Relaxed structures: amorphous SiO2/HfO2 with an oxide layer of 75% Nb and 25% Sm

Each slab has the added oxide between SiO2 below and HfO2 above. Learned potentials melted, quenched and relaxed it. DFT then relaxed only its middle, for up to 12 steps.

A slab (Hf24Nb6O114Si24Sm2), relaxed in r2SCAN:
170
Lattice="10.5 0 0 0 10.5 0 0 0 29" pbc="T T F"
O 7.251 0.693 5.001
O 0.292 7.362 5.032
O 4.544 0.043 5.085
O 9.718 9.804 5.117
O 3.735 7.748 5.226
O 1.915 9.595 5.157
O 0.119 4.393 5.45
O 5.562 2.706 5.475
Si 5.759 1.071 5.638
Si 0.486 8.895 5.601
Si 3.477 9.357 5.607
Si 8.717 0.44 5.733
O 9.642 1.796 5.731
O 4.323 5.068 5.731
Si 0.344 5.976 5.928
Si 3.5 6.407 6.188
Si 5.507 4.121 6.347
Si 10.071 3.192 6.444
O 1.92 6.02 6.406
O 6.832 5.11 6.478
O 9.479 6.137 6.858
O 5.866 0.78 7.234
O 8.721 3.647 7.209
O 0.529 8.757 7.236
O 3.595 9.379 7.235
O 8.28 10.356 7.204
Si 8.234 5.179 7.346
O 4.152 6.838 7.615
O 6.113 8.684 7.621
O 0.654 3.058 7.66
O 5.189 3.599 7.855
Si 6.819 10.139 7.888
Si 4.563 8.34 8.039
O 0.574 0.648 8.232
O 2.978 2 8.242
Si 1.383 1.982 8.585
Si 0.458 9.596 8.608
O 7.701 5.813 8.71
Si 4.047 3.06 8.882
O 3.193 4.364 9.279
O 1.757 9.233 9.506
O 6.845 10.289 9.483
O 4.269 8.525 9.614
O 2.346 6.719 9.719
O 9.77 9.46 9.684
O 1.159 2.308 10.153
Si 2.771 8.213 10.23
O 4.55 2.406 10.3
Si 7.876 6.1 10.273
Si 2.722 5.356 10.445
O 8.039 1.817 10.497
O 8.736 7.397 10.555
O 8.712 4.824 10.789
Si 7.335 0.388 10.878
O 6.462 6.28 11.021
Si 9.35 8.76 11.084
O 1.404 4.765 11.164
Si 1.05 3.225 11.468
O 3.873 5.358 11.635
Nb 8.257 3.241 11.714
O 8.228 9.793 11.682
O 2.749 8.116 11.793
O 6.125 0.708 11.913
Nb 4.459 1.571 12.047
O 3.469 0.158 12.171
O 10.144 3.193 12.19
O 6.61 4.02 12.272
O 10.352 8.416 12.327
O 2.19 2.611 12.486
Nb 5.47 5.671 12.553
O 8.22 2.09 13.186
O 5.359 7.407 13.249
O 8.435 6.878 13.524
O 4.211 2.356 13.811
Sm 3.271 8.759 13.757
Si 2.676 2.841 14.039
Nb 10.119 7.384 13.98
O 5.257 5.035 14.413
O 1.645 7.079 14.398
O 2.436 4.366 14.456
Sm 7.001 8.418 14.532
O 7.985 0.068 14.729
Si 8.097 1.691 14.688
O 1.654 10.01 14.723
O 5.203 9.902 14.846
O 10.294 5.586 14.987
O 1.867 2.063 15.206
O 6.854 2.437 15.366
O 9.587 8.514 15.35
O 9.435 1.884 15.632
Nb 1.532 5.567 15.615
Si 1.798 0.572 15.861
Si 5.16 5.571 15.937
O 6.178 6.856 16.073
O 3.531 8.558 16.202
O 3.59 5.938 16.351
Hf 9.092 10.273 16.412
Nb 4.757 10.046 16.645
O 7.201 9.246 16.822
O 3.046 0.476 16.933
O 0.559 0.535 16.992
O 5.587 4.45 17.096
O 1.352 6.871 17.135
O 1.07 4.304 17.208
Hf 6.875 2.814 17.275
O 5.45 1.277 17.544
Hf 10.292 2.688 17.514
O 8.55 3.893 17.594
O 8.418 1.195 17.849
Hf 3.3 7.513 17.869
O 8.681 6.616 17.994
Hf 6.797 7.636 18.084
O 4.912 9.036 18.217
O 9.61 9.249 18.157
O 5.046 6.668 18.436
Hf 0.012 7.515 18.395
O 1.48 2.196 18.607
O 1.782 8.682 18.819
Hf 1.518 0.203 19.126
O 6.273 3.252 19.245
Hf 5.028 4.897 19.34
Hf 8.692 5.007 19.327
Hf 4.956 1.649 19.448
O 10.197 3.595 19.447
Hf 1.732 4.101 19.401
O 3.668 3.321 19.462
O 3 5.797 19.545
Hf 8.355 10.308 19.5
O 7.407 8.622 19.608
O 3.27 0.681 19.93
O 6.872 5.806 19.861
O 10.375 6.154 19.871
O 10.253 0.586 19.951
O 6.713 0.828 19.992
O 1.533 4.748 21.559
O 5.033 4.746 21.557
O 8.53 4.748 21.56
O 1.534 9.999 21.556
O 5.031 9.995 21.558
O 8.53 9.998 21.555
O 1.531 7.273 21.75
O 1.533 2.025 21.752
O 5.032 2.022 21.752
O 8.531 2.024 21.751
O 5.032 7.27 21.752
O 8.531 7.273 21.751
Hf 3.281 0.908 22.043
Hf 6.781 0.907 22.042
Hf 10.282 0.91 22.038
Hf 3.28 6.157 22.04
Hf 6.781 6.157 22.043
Hf 10.281 6.159 22.043
Hf 1.533 3.493 23.143
Hf 5.033 3.492 23.14
Hf 8.532 3.493 23.142
Hf 1.533 8.743 23.139
Hf 5.032 8.741 23.141
Hf 8.532 8.743 23.138
O 3.283 4.784 23.513
O 6.779 4.784 23.515
O 10.281 4.787 23.515
O 3.281 10.034 23.515
O 6.782 10.034 23.514
O 10.281 10.036 23.508
O 3.282 2.343 23.569
O 6.782 2.343 23.568
O 10.282 2.345 23.567
O 3.281 7.593 23.565
O 6.782 7.593 23.567
O 10.282 7.596 23.566

A slab (Hf24Nb6O114Si24Sm2), relaxed in r2SCAN:
170
Lattice="10.5 0 0 0 10.5 0 0 0 30" pbc="T T F"
O 6.674 5.241 5.407
O 9.338 4.465 5.548
O 8.583 6.984 5.637
O 5.724 2.921 5.652
O 5.652 0.36 5.781
O 0.932 2.723 5.924
O 3.814 4.537 5.862
O 0.122 8.522 5.879
O 7.84 9.416 5.875
Si 8.158 5.497 6.037
O 5.369 8.294 6.027
O 1.144 0.239 6.122
Si 5.435 4.437 6.106
O 3.397 1.702 6.215
O 3.029 6.829 6.243
Si 9.041 8.372 6.293
Si 5.002 1.686 6.397
Si 6.322 9.556 6.441
Si 0.051 3.935 6.502
Si 1.845 1.586 6.624
O 1.177 5.092 6.724
Si 1.333 9.261 6.726
Si 2.759 5.348 6.825
O 2.973 9.179 6.768
Si 4.019 7.942 6.859
O 5.596 4.886 7.668
O 8.157 5.403 7.664
O 5.412 1.902 7.943
O 9.838 3.473 7.896
O 8.956 8.503 7.915
O 6.14 9.698 8.059
O 1.737 1.59 8.244
O 4.577 7.365 8.296
O 0.969 8.95 8.282
O 3.217 5.222 8.408
Si 8.679 4.283 8.715
Si 4.744 5.787 8.721
Si 9.995 9.21 8.927
O 9.903 0.354 8.977
Si 6.323 2.158 9.248
O 7.448 3.324 9.173
Si 0.532 1.592 9.451
Si 6.539 9.803 9.641
O 7.125 0.819 9.718
O 0.618 3.247 9.864
O 9.109 5.191 9.941
O 5.203 5.546 10.219
O 5.162 2.489 10.315
O 10.037 8.406 10.316
O 7.514 8.657 10.265
O 5.324 9.793 10.756
O 0.411 1.397 11.157
Si 8.74 8.191 11.257
Si 0.416 3.072 11.492
Si 8.626 5.101 11.475
Si 4.655 2.349 11.828
O 7.119 4.618 11.753
Si 5.582 5.152 11.762
O 8.691 6.692 11.893
O 3.205 1.578 11.986
O 9.564 3.883 12.031
O 4.685 3.882 12.342
Si 5.409 10.178 12.331
O 8.933 9.279 12.443
O 5.656 1.265 12.573
O 1.484 3.608 12.565
O 5.41 6.432 12.666
O 3.908 9.796 12.96
Si 2.759 0.499 13.138
O 6.405 9.241 13.203
O 1.317 10.258 13.191
O 2.507 6.556 13.668
O 0.022 7.717 13.905
Nb 10.204 9.422 13.867
Sm 4.333 7.611 14.046
Hf 1.872 4.838 14.117
O 2.947 1.189 14.581
Si 7.129 9.2 14.718
O 8.315 10.362 14.744
O 3.611 4.247 15.037
O 7.797 7.802 15.248
O 0.404 5.222 15.294
O 5.748 9.151 15.615
O 5.227 6.386 15.838
O 10.33 9.347 15.851
O 0.494 1.301 16.074
Sm 9.854 6.96 16.088
Nb 2.311 1.043 16.389
Nb 4.455 4.777 16.549
Nb 9.278 0.376 16.645
O 8.521 2.167 16.625
O 6.181 3.789 16.63
O 2.863 9.797 16.779
O 3.233 2.527 17.038
O 8.106 5.659 17.127
Hf 6.208 7.75 17.081
O 2.906 5.708 17.168
O 7.945 9.654 17.241
Nb 7.867 3.739 17.425
O 5.187 6.368 18.443
O 5.102 8.824 18.398
O 9.835 0.343 18.486
O 1.856 0.884 18.537
O 4.367 4.121 18.721
O 9.586 4.314 18.701
O 10.011 7.4 18.663
O 7.402 7.725 18.799
Hf 3.166 9.588 18.81
O 4.341 0.772 18.905
O 1.898 4.143 18.913
O 2.441 7.614 18.932
Hf 3.167 2.438 19.149
O 7.15 3.748 19.138
Nb 3.006 5.769 19.086
Hf 8.526 6.026 19.25
Hf 8.229 9.643 19.292
O 7.281 0.872 19.389
Hf 0.495 0.756 20.245
Hf 5.675 7.665 20.178
Hf 0.38 4.05 20.297
Hf 5.676 4.384 20.313
Hf 0.702 7.722 20.29
O 1.659 9.539 20.294
Hf 5.662 0.483 20.362
O 1.65 5.905 20.521
O 1.755 2.347 20.621
O 6.938 5.97 20.58
O 4.689 2.486 20.732
O 4.294 5.927 20.732
O 4.305 9.306 20.734
O 6.836 9.264 20.708
O 9.676 9.404 20.736
O 9.73 2.366 20.764
O 9.711 5.899 20.831
O 5.568 0.643 22.423
O 0.319 0.651 22.428
O 5.562 4.146 22.418
O 0.313 4.16 22.425
O 5.569 7.641 22.426
O 0.321 7.666 22.435
O 3.038 0.65 22.62
O 8.288 0.65 22.624
O 3.032 4.149 22.611
O 8.285 4.156 22.618
O 3.039 7.652 22.623
O 8.291 7.654 22.63
Hf 4.149 2.4 22.9
Hf 9.398 2.405 22.905
Hf 4.153 5.899 22.901
Hf 9.403 5.904 22.914
Hf 4.154 9.4 22.907
Hf 9.407 9.405 22.919
Hf 6.814 0.648 24.011
Hf 1.565 0.653 24.013
Hf 6.811 4.149 24.006
Hf 1.565 4.153 24.008
Hf 6.816 7.647 24.014
Hf 1.571 7.654 24.018
O 0.264 2.412 24.379
O 2.708 2.404 24.43
O 5.513 2.399 24.377
O 7.955 2.401 24.43
O 0.272 5.909 24.388
O 2.715 5.899 24.429
O 5.517 5.892 24.38
O 7.96 5.897 24.439
O 0.27 9.412 24.399
O 2.714 9.405 24.435
O 5.519 9.396 24.384
O 7.96 9.401 24.441

A slab (Hf24Nb6O114Si24Sm2), relaxed in r2SCAN:
170
Lattice="10.5 0 0 0 10.5 0 0 0 30" pbc="T T F"
O 9.456 5.36 5.443
O 4.896 7.964 5.439
O 6.75 5.894 5.465
O 4.37 0.25 5.74
O 0.571 7.324 5.739
O 1.628 4.806 5.825
O 2.514 9.02 5.841
O 4.18 5.397 5.897
Si 5.356 6.507 6.058
O 6.089 2.103 6.206
O 3.513 2.834 6.184
Si 0.357 5.767 6.178
Si 4.083 9.208 6.163
O 0.042 10.028 6.193
Si 8.049 5.33 6.27
Si 1.043 8.726 6.4
Si 3.06 4.377 6.498
Si 4.574 1.642 6.557
O 7.927 3.803 6.778
O 8.487 1.21 6.975
Si 7.349 2.369 7.187
Si 9.803 0.37 7.397
O 8.207 6.273 7.59
O 5.62 6.753 7.641
O 4.476 9.098 7.744
O 0.142 5.611 7.799
O 1.114 8.47 7.992
O 0.369 1.413 8.102
O 2.906 4.525 8.121
O 4.504 1.344 8.162
O 9.441 9.755 8.526
Si 4.758 7.742 8.578
O 6.78 2.412 8.723
Si 9.351 6.058 8.704
O 3.315 7.041 8.744
Si 0.017 8.71 9.15
Si 5.571 1.628 9.413
Si 3.111 5.546 9.361
O 9.74 7.367 9.557
Si 0.224 1.663 9.736
O 8.707 5.06 9.804
O 10.331 3.207 9.96
O 4.491 5.074 10.019
O 5.342 8.053 10.058
O 6.553 0.542 10.207
O 9.443 0.836 10.38
O 0.738 9.411 10.364
O 4.961 2.586 10.548
O 1.615 1.47 10.571
O 2.041 5.671 10.602
Si 9.085 3.822 10.77
Si 7.939 1.04 10.987
Si 5.138 4.11 11.129
O 3.26 9.343 11.106
O 8.008 2.657 11.188
O 6.561 4.741 11.439
Si 4.508 8.358 11.434
Si 1.717 9.236 11.61
Si 2.296 6.419 12.055
O 3.853 6.99 12.051
Si 1.77 1.452 12.207
O 9.48 4.466 12.223
O 1.404 7.783 12.207
O 7.82 0.249 12.414
O 8.23 7.997 12.383
O 4.336 4.12 12.54
O 5.496 9.1 12.472
O 1.426 10.425 12.66
O 3.188 1.831 12.839
O 0.691 2.486 12.793
Sm 7.67 5.858 12.826
O 1.802 5.587 13.323
Nb 7.239 9.155 13.275
Si 3.972 3.004 13.655
Nb 9.924 3.332 13.9
O 6.231 7.25 14.128
O 5.338 2.276 14.241
O 9.163 1.76 14.469
O 8.332 4.462 14.482
O 3.219 3.694 14.873
O 8.077 9.29 15.022
O 0.375 4.017 15.301
Hf 1.53 6.022 15.275
O 3.69 6.169 15.349
O 10.146 6.831 15.445
Nb 5.403 6.727 15.719
Si 5.771 1.9 15.753
O 6.136 0.308 15.867
O 5.699 4.77 15.939
Hf 8.565 0.634 16.042
O 2.058 7.886 16.087
O 7.261 2.493 16.181
Hf 7.692 4.514 16.323
O 7.476 6.561 16.306
O 4.818 8.425 16.48
Nb 9.063 7.769 16.643
O 4.744 2.445 16.85
Hf 3.74 4.284 16.754
O 9.847 9.582 16.791
O 10.055 1.627 17.072
O 2.358 2.708 17.105
O 1.846 5.143 17.055
O 9.157 4.31 17.585
Nb 2.906 8.427 17.627
Hf 6.009 9.681 17.647
Hf 0.571 3.42 17.65
O 2.238 10.187 17.843
O 7.684 0.629 17.936
O 4.699 6.084 17.894
O 7.564 8.529 17.876
O 9.411 7.019 18.284
Hf 0.319 0.221 18.355
O 5.173 0.831 18.6
Hf 3.311 1.915 18.698
O 1.857 7.525 18.813
O 4.424 8.915 18.905
O 6.67 3.984 18.975
O 1.196 1.854 19.094
Nb 7.211 2.103 19.107
O 3.908 3.8 19.05
O 0.606 4.484 19.406
O 9.783 9.655 19.639
O 8.833 2.54 19.702
Hf 5.102 5.431 19.699
Hf 8.398 8.284 19.809
Sm 8.781 4.912 19.865
Hf 1.482 6.044 20.133
O 6.766 9.364 20.051
O 6.945 6.447 20.341
Hf 5.007 10.261 20.337
O 3.477 1.121 20.578
O 3.455 6.275 20.598
O 6.511 1.416 20.662
O 10.168 6.731 20.678
O 1.557 -0.001 22.284
O 5.067 -0.001 22.285
O 1.558 5.249 22.284
O 8.558 5.247 22.288
O 5.064 5.25 22.286
O 8.558 10.498 22.288
O 1.557 2.523 22.477
O 5.06 2.524 22.479
O 8.557 2.522 22.485
O 1.559 7.774 22.476
O 5.062 7.774 22.48
O 8.56 7.773 22.482
Hf 3.309 1.41 22.768
Hf 6.808 1.407 22.773
Hf 10.307 1.408 22.771
Hf 3.31 6.66 22.768
Hf 6.81 6.657 22.772
Hf 10.308 6.659 22.77
Hf 1.558 3.994 23.866
Hf 5.059 3.994 23.868
Hf 8.558 3.993 23.871
Hf 1.561 9.244 23.866
Hf 5.063 9.244 23.869
Hf 8.561 9.243 23.871
O 3.31 0.036 24.237
O 6.809 0.034 24.247
O 10.309 0.036 24.243
O 3.308 5.286 24.238
O 6.808 5.284 24.245
O 10.307 5.286 24.242
O 3.307 2.846 24.292
O 6.806 2.843 24.298
O 10.309 2.845 24.295
O 3.31 8.096 24.293
O 6.811 8.093 24.297
O 10.312 8.095 24.294

A slab (Hf24Nb6O114Si24Sm2), relaxed in r2SCAN:
170
Lattice="10.5 0 0 0 10.5 0 0 0 30" pbc="T T F"
O 3.771 7.743 5.388
O 9.585 5.311 5.492
O 9.465 2.635 5.615
O 9.933 0.17 5.666
O 1.26 6.575 5.665
O 5.697 9.625 5.669
O 1.648 9.165 5.766
O 7.476 1.032 6.029
O 9.752 8.157 6.045
Si 2.315 7.725 6.085
Si 10.224 6.617 6.23
O 6.062 6.858 6.16
Si 5.131 8.196 6.175
Si 9.016 1.282 6.383
O 4.958 1.707 6.366
Si 9.757 3.975 6.42
Si 0.182 9.459 6.382
Si 6.038 0.501 6.492
O 5.662 4.224 6.734
O 0.708 3.971 7.137
Si 4.71 3.021 7.304
O 3.136 3.356 7.332
Si 5.891 5.716 7.334
O 8.655 4.036 7.609
O 2.402 7.455 7.695
O 4.741 8.423 7.746
O 9.818 6.382 7.801
O 9.345 1.273 8.003
O 0.458 9.829 7.958
O 6.136 0.165 8.052
Si 1.774 3.389 8.202
O 4.539 5.926 8.225
O 7.151 5.95 8.322
Si 8.667 5.42 8.442
Si 3.788 7.325 8.502
O 1.317 1.88 8.633
Si 0.189 0.711 8.792
O 5.104 2.772 8.848
O 1.946 4.27 9.557
Si 6.373 10.459 9.639
O 8.757 5.2 10.045
O 7.941 10.459 10.024
O 3.661 7.524 10.076
O 5.757 9.066 10.159
O 0.007 0.286 10.324
Si 4.918 2.462 10.413
O 5.697 1.078 10.595
O 3.331 2.39 10.745
Si 2.326 3.656 11.025
Si 4.441 8.621 10.979
Si 9.095 0.069 11.128
O 3.412 9.741 11.425
O 5.502 3.551 11.493
Si 8.691 5.778 11.543
O 10.164 6.468 11.672
O 0.989 3.183 11.766
O 3.195 4.673 11.981
O 7.384 6.7 11.958
O 9.156 9.22 12.034
O 9.151 1.31 12.15
O 4.98 7.941 12.379
Si 4.624 4.27 12.677
O 8.681 4.595 12.686
Hf 0.356 1.822 13.026
Si 6.15 6.98 13.013
Si 0.319 6.763 13.124
O 1.535 7.749 13.165
O 5.415 5.542 13.292
O 2.392 1.415 13.404
Sm 2.742 9.524 13.42
O 4.806 0.544 13.866
O 4.327 3.222 13.921
O 9.48 7.355 13.928
Nb 9.395 9.264 13.943
O 0.431 10.327 13.856
O 0.53 5.397 13.994
Si 3.755 1.741 14.22
O 7.909 10.295 14.276
Nb 9.391 4.516 14.436
O 6.552 7.826 14.377
O 9.987 2.756 14.491
Hf 6.099 9.949 15.046
O 8.024 5.156 15.458
O 4.135 9.242 15.697
O 3.257 1.345 15.777
O 9.565 8.724 16.012
O 6.12 1.167 16.242
O 10.277 4.646 16.522
O 2.021 7.098 16.518
Sm 7.391 7.129 16.603
O 5.194 6.494 16.666
O 8.771 2.043 16.773
O 7.073 9.477 16.784
O 1.348 9.82 16.883
Nb 3.153 10.305 16.88
Si 10.386 9.188 17.3
Nb 7.494 0.881 17.441
Nb 0.832 5.853 17.468
Nb 3.635 6.688 17.512
O 2.446 5.029 17.764
Hf 8.949 3.743 17.974
O 9.618 10.374 18.12
O 7.868 5.511 18.176
O 0.064 7.824 18.271
O 3.756 0.541 18.421
O 3.544 8.409 18.365
O 7.208 2.77 18.452
O 10.401 2.558 18.979
O 0.099 5.276 19.105
O 7.158 7.863 19.106
O 7.14 0.45 19.374
O 3.976 6.136 19.401
O 3.713 2.913 19.509
Hf 10.309 0.625 19.933
O 1.21 9.732 20.008
Hf 7.364 5.963 20.059
Hf 3.645 1.114 20.289
O 8.629 4.208 20.261
Hf 7.133 2.648 20.428
Hf 3.83 8.007 20.395
Hf 0.12 8.081 20.432
O 6.003 4.458 20.494
Hf 7.001 9.226 20.462
O 4.872 9.736 20.507
Hf 0.248 3.742 20.585
Hf 3.865 4.438 20.596
O 9.124 9.557 20.633
O 1.692 1.681 20.928
O 8.985 1.802 21.037
O 1.941 4.591 20.966
O 8.947 6.905 20.993
O 5.608 7.191 21.035
O 1.951 7.336 20.977
O 5.414 1.772 21.064
O 0.178 3.128 22.614
O 3.683 3.127 22.608
O 7.182 3.128 22.611
O 0.183 8.379 22.624
O 3.685 8.379 22.624
O 7.186 8.382 22.625
O 0.182 0.601 22.811
O 3.682 0.6 22.81
O 7.182 0.6 22.818
O 0.184 5.853 22.812
O 3.684 5.853 22.807
O 7.183 5.855 22.812
Hf 1.932 1.717 23.094
Hf 5.432 1.716 23.096
Hf 8.931 1.718 23.1
Hf 1.934 6.97 23.105
Hf 5.433 6.97 23.104
Hf 8.934 6.971 23.106
Hf 0.182 4.381 24.198
Hf 3.682 4.38 24.192
Hf 7.181 4.38 24.196
Hf 0.182 9.635 24.207
Hf 3.682 9.634 24.207
Hf 7.182 9.632 24.211
O 1.932 0.284 24.628
O 5.429 0.281 24.632
O 8.933 0.283 24.632
O 1.933 3.088 24.563
O 5.431 3.086 24.565
O 8.929 3.088 24.571
O 1.934 5.529 24.625
O 5.43 5.527 24.625
O 8.932 5.528 24.626
O 1.932 8.341 24.578
O 5.434 8.338 24.58
O 8.935 8.34 24.581

A slab (Hf24Nb6O114Si24Sm2), relaxed in r2SCAN:
170
Lattice="10.5 0 0 0 10.5 0 0 0 30" pbc="T T F"
O 0.125 0.099 5.364
O 0.422 7.996 5.421
O 2.744 9.601 5.57
O 8.546 9.056 5.667
O 8.246 1.367 5.788
Si 1.164 9.407 5.829
O 8.871 6.288 5.931
O 7.656 3.997 5.972
Si 9.131 0.048 6.07
Si 9.46 7.758 6.151
O 4.395 0.877 6.52
O 6.388 6.367 6.508
O 4.925 8.612 6.585
Si 7.702 5.45 6.707
Si 7.792 2.586 6.778
Si 3.871 9.848 6.755
O 3.899 6.18 7.228
O 3.931 3.467 7.332
Si 5.206 7.167 7.268
O 6.352 2.299 7.431
O 1.158 9.436 7.441
Si 4.771 2.083 7.563
O 9.299 10.493 7.7
O 9.624 7.905 7.787
O 8.867 2.793 7.989
Si 3.706 4.853 8.163
Si 10.282 9.322 8.247
O 7.91 5.144 8.312
O 3.472 9.816 8.343
O 5.641 7.363 8.833
O 2.251 5.004 8.862
O 4.45 1.598 9.077
Si 8.786 3.986 9.1
O 4.908 4.869 9.259
Si 4.295 0.06 9.534
O 10.221 4.597 9.455
O 5.837 10.06 9.717
O 0.165 9.443 9.799
Si 1.215 4.69 10.042
Si 5.233 6.282 10.009
O 8.12 8.803 10.265
O 7.987 3.532 10.429
O 1.599 3.209 10.61
Si 7.155 10.088 10.588
O 7.959 0.979 10.662
O 3.815 6.711 10.672
O 3.602 10.388 10.959
O 6.333 6.065 11.144
O 1.278 5.876 11.175
Si 0.464 9.715 11.338
O 1.049 0.699 11.547
Si 8.339 2.344 11.473
Si 0.966 2.296 11.785
O 9.892 2.563 11.831
Si 8.349 8.53 11.885
O 1.712 8.823 11.889
Nb 2.713 6.601 12.245
O 7.025 9.56 12.196
O 9.719 9.29 12.278
Si 3.121 9.622 12.305
O 8.197 7.086 12.497
O 3.899 8.242 12.631
O 3.327 4.875 12.672
Si 6.804 6.188 12.712
O 7.635 2.323 12.915
O 1.762 2.689 13.12
O 7.275 4.775 13.293
O 3.397 0.005 13.594
Si 2.879 3.689 13.726
O 5.737 6.849 13.665
O 1.912 6.765 14.026
Si 7.656 3.454 14.106
Sm 5.585 9.068 14.065
O 4.171 2.884 14.245
O 7.557 8.254 14.935
O 9 3.744 14.963
O 2.256 4.441 15.001
O 6.59 2.921 15.199
Si 1.617 5.885 15.39
O 8.802 0.83 15.547
O 5.634 0.439 15.578
O 1.168 0.269 15.764
Sm 3.365 0.37 15.833
O 0.098 5.62 15.814
O 4.143 8.659 15.787
Nb 4.813 3.395 16.069
O 4.93 5.193 16.267
O 9.934 8.595 16.362
Nb 8.199 7.853 16.533
Hf 7.114 1.2 16.61
Nb 10.101 10.481 16.558
O 3.191 2.612 16.661
O 2.422 6.415 16.713
Nb 9.588 4.185 16.759
Hf 4.449 7.096 16.834
O 0.373 2.852 16.9
O 8.319 5.994 17.046
O 8.188 2.896 17.314
O 7.617 9.7 17.262
O 5.694 2.568 17.543
O 6.354 7.47 17.549
Hf 1.856 2.898 18.312
O 10.049 0.491 18.358
O 0.592 4.789 18.472
O 3.725 7.503 18.618
O 2.811 1.157 18.722
O 7.329 0.968 18.834
O 3.151 4.413 18.788
O 0.902 7.91 18.833
Hf 1.946 6.295 18.943
O 8.629 8.055 18.85
O 8.631 4.538 18.96
Hf 7.464 6.283 19.055
Hf 7.165 2.997 19.172
Nb 7.17 9.525 19.192
O 6.057 4.876 19.429
O 5.297 9.957 19.466
O 0.504 2.64 19.995
O 6.365 7.803 20.111
Hf 4.029 0.994 20.247
O 5.48 2.507 20.245
Hf 9.906 0.919 20.334
Hf 10.143 7.981 20.343
Hf 4.349 4.284 20.385
Hf 10.032 4.474 20.377
Hf 4.419 8.145 20.381
O 0.695 6.141 20.653
O 8.25 9.888 20.721
O 8.481 2.687 20.781
O 3.433 6.243 20.765
O 8.581 6.24 20.809
O 0.355 9.795 20.756
O 3.08 2.749 20.889
O 3.246 9.701 20.895
O 4.383 0.977 22.484
O 9.636 0.978 22.496
O 4.383 4.484 22.489
O 9.635 4.481 22.497
O 4.383 7.977 22.486
O 9.636 7.975 22.496
O 1.856 0.977 22.682
O 7.108 0.978 22.686
O 1.854 4.481 22.677
O 7.109 4.479 22.686
O 1.853 7.975 22.683
O 7.107 7.979 22.689
Hf 2.972 2.73 22.964
Hf 8.226 2.728 22.977
Hf 2.974 6.228 22.969
Hf 8.225 6.23 22.98
Hf 2.971 9.726 22.966
Hf 8.223 9.729 22.978
Hf 0.391 0.977 24.077
Hf 5.634 0.977 24.071
Hf 0.391 4.478 24.078
Hf 5.637 4.479 24.074
Hf 0.389 7.976 24.081
Hf 5.633 7.978 24.075
O 4.341 2.729 24.438
O 4.339 6.237 24.447
O 4.34 9.73 24.439
O 9.596 9.73 24.45
O 1.538 2.73 24.493
O 6.782 2.728 24.498
O 9.595 2.728 24.451
O 1.538 6.223 24.5
O 6.781 6.227 24.502
O 9.593 6.234 24.457
O 1.539 9.725 24.499
O 6.782 9.729 24.502
